Relaxed structures: Ia-3 Dy2O3(110) on P42/nmc HfO2(100)

1 cell of Dy2O3(110) on 4 of HfO2(100), with [1-1-1] along [021]; the film is strained by −2.5% and −4.6% in the plane and +3.3% along its normal. The learned potential PET-MAD placed the film on the substrate, for up to three pairs of terminations. DFT then relaxed up to 6 Å on each side of the interface, with the rest of the substrate held and the rest of the film rigid, and the same atoms of each slab alone.

The strained slab of Ia-3 Dy2O3(110) alone (40 Dy and 60 O atoms), relaxed in r2SCAN+rVV10:
100
Lattice="7.1284 5.1523 0 -7.1284 5.1523 0 0 0 32" pbc="T T F"
O 0.054 3.95 7.093
O 3.445 3.67 7.173
Dy 5.086 5.107 7.244
O -0.144 0.965 7.278
O -3.423 4.37 7.255
Dy -5.351 5.154 7.518
Dy 1.756 5.196 7.464
Dy -1.535 5.25 7.69
O 0.194 6.747 7.678
O 3.616 6.462 7.765
Dy 0.149 2.595 8.821
O -5.081 6.524 9.124
O 1.57 8.979 9.14
Dy -3.548 2.93 9.215
O 5.451 4.274 9.171
Dy 3.545 2.985 9.277
O -1.565 3.829 9.407
O 1.645 4.241 9.427
O -2.1 6.546 9.457
Dy -0.206 7.755 9.574
O 3.579 6.551 10.875
O -0.172 1.623 10.953
Dy -5.555 5.284 10.964
Dy -1.78 5.192 11.224
Dy 5.338 5.23 11.228
O 0.154 6.272 11.162
O -3.723 4.149 11.269
O 3.716 3.666 11.448
Dy 1.974 5.152 11.487
O -0.024 9.058 11.555
Dy -3.375 2.637 12.866
O -1.481 3.876 13.028
O -5.243 6.155 12.997
O -2.002 6.609 12.979
Dy -0.007 2.26 13.144
Dy -0.006 7.502 13.142
O 1.467 3.879 13.261
O 5.227 6.155 13.289
O 1.986 6.613 13.309
Dy 3.362 2.64 13.421
O 0.022 9.042 14.746
O -3.727 3.667 14.838
Dy -1.981 5.155 14.797
O 3.71 4.15 15.006
Dy -5.354 5.211 15.073
Dy 1.775 5.213 15.074
O -0.162 6.273 15.144
O 0.148 1.605 15.308
Dy 5.531 5.268 15.351
O -3.604 6.535 15.4
Dy 0.187 7.785 16.727
O 1.564 3.812 16.84
O -1.677 4.267 16.86
O 2.083 6.548 16.887
Dy 3.555 2.92 17.004
Dy -3.572 3.012 17.003
O 5.031 6.546 17.122
O -5.465 4.27 17.15
O -1.578 8.964 17.168
Dy -0.202 2.632 17.282
O -3.54 6.536 18.608
Dy 1.585 5.271 18.657
O -0.163 6.757 18.7
O 0.145 1.118 18.866
Dy -1.788 5.212 18.934
Dy 5.339 5.208 18.935
O 3.402 4.151 19.005
O -3.414 3.668 19.17
Dy -5.161 5.154 19.212
O -0.038 3.888 19.26
Dy -3.37 7.765 20.593
O -1.991 1.473 20.684
O 1.905 6.173 20.703
O -1.471 9.019 20.723
Dy 0.011 2.357 20.872
Dy -0.006 7.407 20.856
O 1.99 1.438 21.045
O 1.472 9.027 21.002
O -1.895 6.123 21.05
Dy 3.364 7.812 21.119
O 3.42 3.688 22.528
O 0.031 3.914 22.501
Dy 5.182 5.163 22.486
O -3.418 4.138 22.782
Dy 1.787 5.232 22.799
O -0.162 1.162 22.856
Dy -5.373 5.228 22.913
O 0.158 6.813 23.038
O 3.554 6.537 23.105
Dy -1.609 5.29 23.213
O 2.103 1.529 24.45
Dy 0.273 2.74 24.393
O 5.496 4.277 24.5
Dy -3.533 2.904 24.585
Dy 3.564 3.058 24.639
O 1.652 8.884 24.706
O 1.754 4.352 24.817
O -1.606 3.629 24.918
O -2.003 6.654 24.861
Dy -0.254 7.902 24.867

The interface (40 Dy, 44 Hf and 148 O atoms), relaxed in r2SCAN+rVV10:
232
Lattice="7.1284 5.1523 0 -7.1284 5.1523 0 0 0 51.2" pbc="T T F"
O -5.346 6.063 6.83
O -1.782 6.063 6.83
O 1.782 6.063 6.83
O 5.346 6.063 6.83
O -1.783 3.343 6.895
O 1.781 3.343 6.895
O -1.783 8.495 6.895
O 1.781 8.495 6.895
Hf -0.001 2.046 7.17
Hf -3.565 7.199 7.17
Hf -0.001 7.199 7.17
Hf 3.564 7.199 7.17
Hf -5.346 4.676 8.435
Hf -1.782 4.676 8.435
Hf 1.782 4.676 8.435
Hf 5.347 4.676 8.435
O 0.001 0.693 8.682
O -3.565 3.313 8.729
O -0.001 3.313 8.729
O 3.563 3.313 8.729
O -3.563 5.846 8.682
O 0.001 5.846 8.682
O 3.565 5.846 8.682
O -0.001 8.465 8.729
O -5.348 4.135 10.495
O -1.784 4.135 10.495
O 1.78 4.135 10.495
O 5.345 4.135 10.495
O -1.782 1.568 10.651
O 1.783 1.568 10.651
Hf 0.002 2.522 10.661
O -1.782 6.72 10.651
O 1.783 6.72 10.651
Hf -3.562 7.675 10.661
Hf 0.002 7.675 10.661
Hf 3.566 7.675 10.661
O 0 1.038 12.335
O -3.564 3.615 12.335
O 0 3.615 12.335
O 3.564 3.615 12.335
Hf -5.346 5.152 12.335
Hf -1.782 5.152 12.335
Hf 1.782 5.152 12.335
Hf 5.346 5.152 12.335
O -3.564 6.191 12.335
O 0 6.191 12.335
O 3.564 6.191 12.335
O 0 8.767 12.335
O -1.782 1.538 14.117
O 1.782 1.538 14.117
Hf -3.564 2.576 14.117
Hf 0 2.576 14.117
Hf 3.564 2.576 14.117
O -5.346 4.114 14.117
O -1.782 4.114 14.117
O 1.782 4.114 14.117
O 5.346 4.114 14.117
O -1.782 6.69 14.117
O 1.782 6.69 14.117
Hf 0 7.729 14.117
O 0 1.038 15.899
O -3.564 3.615 15.899
O 0 3.615 15.899
O 3.564 3.615 15.899
Hf -5.346 5.152 15.899
Hf -1.782 5.152 15.899
Hf 1.782 5.152 15.899
Hf 5.346 5.152 15.899
O -3.564 6.191 15.899
O 0 6.191 15.899
O 3.564 6.191 15.899
O 0 8.767 15.899
O -1.782 1.538 17.681
O 1.782 1.538 17.681
Hf -3.564 2.576 17.681
Hf 0 2.576 17.681
Hf 3.564 2.576 17.681
O -5.346 4.114 17.681
O -1.782 4.114 17.681
O 1.782 4.114 17.681
O 5.346 4.114 17.681
O -1.782 6.69 17.681
O 1.782 6.69 17.681
Hf 0 7.729 17.681
O 0 1.038 19.463
O -3.564 3.615 19.463
O 0 3.615 19.463
O 3.564 3.615 19.463
Hf -5.346 5.152 19.463
Hf -1.782 5.152 19.463
Hf 1.782 5.152 19.463
Hf 5.346 5.152 19.463
O -3.564 6.191 19.463
O 0 6.191 19.463
O 3.564 6.191 19.463
O 0 8.767 19.463
O 1.758 1.588 21.164
O -5.388 4.133 21.245
O -1.799 4.106 21.237
O 5.376 4.139 21.239
O -1.758 6.693 21.218
Hf -0.01 7.745 21.205
Hf 3.57 7.706 21.189
O -1.774 1.525 21.318
Hf -0.001 2.574 21.264
O 1.81 4.11 21.299
O 1.775 6.692 21.257
Hf -3.551 7.704 21.291
O -3.614 6.08 22.806
O -3.645 3.567 22.962
Hf 1.72 5.142 23.045
O -0.045 6.194 23.048
O -0.014 8.788 23.014
O 0.096 1.039 23.085
O 3.832 3.523 23.136
O -0.111 3.628 23.101
Hf -5.325 5.07 23.106
Hf -1.869 5.107 23.055
Hf 5.409 5.096 23.105
O 3.56 6.109 23.062
Hf 3.604 7.586 24.639
O -1.738 1.47 24.686
O 1.863 4.016 24.718
O -1.855 6.629 24.671
O 1.743 6.603 24.712
Hf -0.053 7.651 24.689
O 1.937 1.523 24.817
Hf 0.127 2.528 24.853
O -2.134 4.026 24.898
O -5.383 3.98 24.975
Hf 3.608 2.769 25.06
O -1.561 9.149 25.072
O -0.034 1.248 26.609
O 0.132 3.879 26.579
Dy -1.631 5.29 26.553
Dy 1.772 5.45 26.592
O 3.6 6.907 26.638
Dy -5.279 5.4 26.726
O -0.052 6.875 26.734
O 3.396 3.96 26.788
Dy 5.216 5.306 26.845
O -3.407 6.512 26.829
Dy -0.174 2.675 28.407
O -5.286 3.914 28.354
O -1.983 4.176 28.462
O -1.575 8.876 28.519
O 1.674 1.574 28.741
Dy 3.596 2.682 28.652
Dy 3.551 7.709 28.715
O 1.912 6.135 28.83
O -1.774 1.293 28.936
Dy 0.208 7.71 28.885
Dy -5.118 5.205 30.299
O 0.135 3.568 30.446
O 3.398 4.042 30.423
O -3.217 6.461 30.445
Dy -1.768 4.829 30.596
Dy 5.396 4.912 30.554
O -0.285 6.445 30.681
O 0.242 9.154 30.722
O -3.669 3.565 30.751
Dy 1.6 5.198 30.852
O -1.719 1.298 32.177
Dy 3.406 2.564 32.228
O -5.469 6.229 32.27
O 1.969 6.712 32.437
Dy 0.033 2.62 32.505
Dy 0.034 7.775 32.505
O -1.904 8.835 32.576
O -1.593 4.166 32.739
Dy -3.34 2.677 32.782
O 1.783 3.944 32.832
Dy 5.574 5.194 34.158
O -0.177 6.373 34.271
O -3.419 6.828 34.291
O 0.341 9.109 34.318
Dy 1.814 5.481 34.435
Dy -5.314 5.573 34.434
O -0.078 1.679 34.581
O -3.839 3.955 34.553
O 3.809 6.373 34.6
Dy -1.944 5.193 34.713
O 1.847 3.945 36.039
O 5.223 4.166 36.131
Dy -0.157 7.833 36.088
O -1.596 3.679 36.298
Dy -3.531 2.617 36.366
Dy 3.599 2.621 36.365
O 1.66 6.712 36.437
Dy 0.226 2.563 36.643
O -5.155 6.229 36.601
O -1.779 6.449 36.691
Dy 2.012 5.198 38.019
O -3.744 4.018 38.132
O 3.906 6.438 38.181
O 0.144 8.717 38.15
Dy 5.38 4.821 38.297
Dy -1.748 4.911 38.295
O -0.274 1.288 38.414
O 3.485 3.565 38.442
O 0.245 4.022 38.462
Dy -5.508 5.201 38.574
O -1.734 6.463 39.884
O 1.657 6.228 39.992
Dy 3.399 7.709 39.961
O 1.966 1.564 40.172
Dy 0.026 2.604 40.224
Dy 0.033 7.787 40.217
O -1.907 3.674 40.279
O 5.538 4.182 40.495
Dy -3.334 7.844 40.481
O -5.341 3.962 40.571
Dy -1.559 5.158 41.879
O -0.19 1.229 42.036
O 0.344 3.957 41.992
O 3.716 6.809 42.026
Dy -5.337 5.484 42.241
Dy 1.824 5.55 42.177
O 3.324 3.939 42.325
O -3.328 6.38 42.308
O -0.089 6.839 42.276
Dy 5.222 5.158 42.62
O -5.35 3.894 43.723
Dy -0.218 2.663 43.773
O -1.936 4.151 43.781
Dy -3.531 7.715 43.941
Dy -3.509 2.607 44.004
O 1.676 1.791 44.199
Dy 0.29 7.684 44.214
O -1.62 8.675 44.189
O 1.909 6.239 44.293
O -1.805 1.357 44.352

The strained slab of Ia-3 Dy2O3(110) alone (40 Dy and 60 O atoms), relaxed in r2SCAN+rVV10:
100
Lattice="7.1284 5.1523 0 -7.1284 5.1523 0 0 0 32" pbc="T T F"
O -0.158 1.059 7.106
Dy -1.512 5.288 7.148
O 0.259 4.059 7.162
O 3.619 6.921 7.195
O -3.411 6.294 7.319
Dy -5.356 5.469 7.435
Dy 1.804 5.631 7.385
O -0.156 6.817 7.532
O 3.256 4.099 7.575
Dy 5.093 5.31 7.636
Dy -0.147 2.695 8.799
O -5.318 3.948 8.905
O -1.912 4.222 8.976
Dy 3.63 2.628 9.09
O 1.664 1.536 9.221
Dy -3.546 2.65 9.216
O -1.593 8.889 9.156
O -1.797 1.327 9.508
O 1.958 6.256 9.48
Dy 0.188 7.733 9.532
Dy -5.116 5.224 10.889
O 0.146 3.536 10.955
O 3.38 3.996 10.956
O -3.224 6.439 11.011
Dy 5.356 4.915 11.138
Dy -1.749 4.82 11.151
O -3.669 3.589 11.3
O -0.285 6.432 11.28
O 0.23 9.191 11.321
Dy 1.611 5.174 11.415
O -1.721 1.302 12.738
Dy 3.404 2.568 12.79
O -5.471 6.232 12.831
O 1.967 6.715 12.998
Dy 0.031 2.623 13.066
Dy 0.032 7.778 13.067
O -1.906 8.838 13.137
Dy -3.341 2.68 13.343
O -1.595 4.169 13.301
O 1.781 3.947 13.393
Dy 5.572 5.197 14.72
O -0.179 6.377 14.832
O -3.42 6.831 14.852
O 0.339 9.112 14.88
Dy 1.812 5.484 14.997
Dy -5.315 5.576 14.996
O -0.08 1.682 15.143
O -3.841 3.959 15.115
O 3.807 6.377 15.161
Dy -1.946 5.196 15.275
O 1.845 3.948 16.601
Dy -0.159 7.836 16.649
O 5.221 4.169 16.692
Dy -3.533 2.62 16.928
Dy 3.597 2.625 16.927
O -1.598 3.682 16.859
O 1.659 6.716 16.998
Dy 0.224 2.566 17.204
O -5.157 6.232 17.163
O -1.781 6.452 17.253
Dy 2.01 5.202 18.58
O -3.746 4.021 18.693
O 3.904 6.441 18.742
O 0.142 8.72 18.712
Dy 5.378 4.825 18.859
Dy -1.75 4.915 18.857
O -0.276 1.291 18.976
O 3.483 3.568 19.003
O 0.243 4.025 19.023
Dy -5.51 5.205 19.135
O -1.736 6.466 20.445
Dy 3.397 7.712 20.522
O 1.656 6.231 20.554
O 1.964 1.567 20.733
Dy 0.025 2.607 20.785
O -1.909 3.677 20.84
Dy 0.031 7.79 20.778
Dy -3.336 7.848 21.043
O -5.343 3.966 21.133
O 5.536 4.185 21.057
Dy -1.561 5.162 22.44
O -0.192 1.232 22.597
O 0.342 3.96 22.553
O 3.714 6.812 22.587
Dy 1.822 5.553 22.739
Dy -5.339 5.487 22.803
O -0.091 6.843 22.838
O 3.322 3.942 22.887
O -3.329 6.383 22.87
Dy 5.22 5.161 23.182
Dy -0.22 2.666 24.335
O -5.352 3.897 24.284
O -1.938 4.154 24.342
Dy -3.533 7.718 24.503
Dy -3.511 2.61 24.565
O 1.674 1.794 24.76
Dy 0.288 7.687 24.775
O -1.622 8.678 24.751
O -1.807 1.36 24.914
O 1.907 6.242 24.854
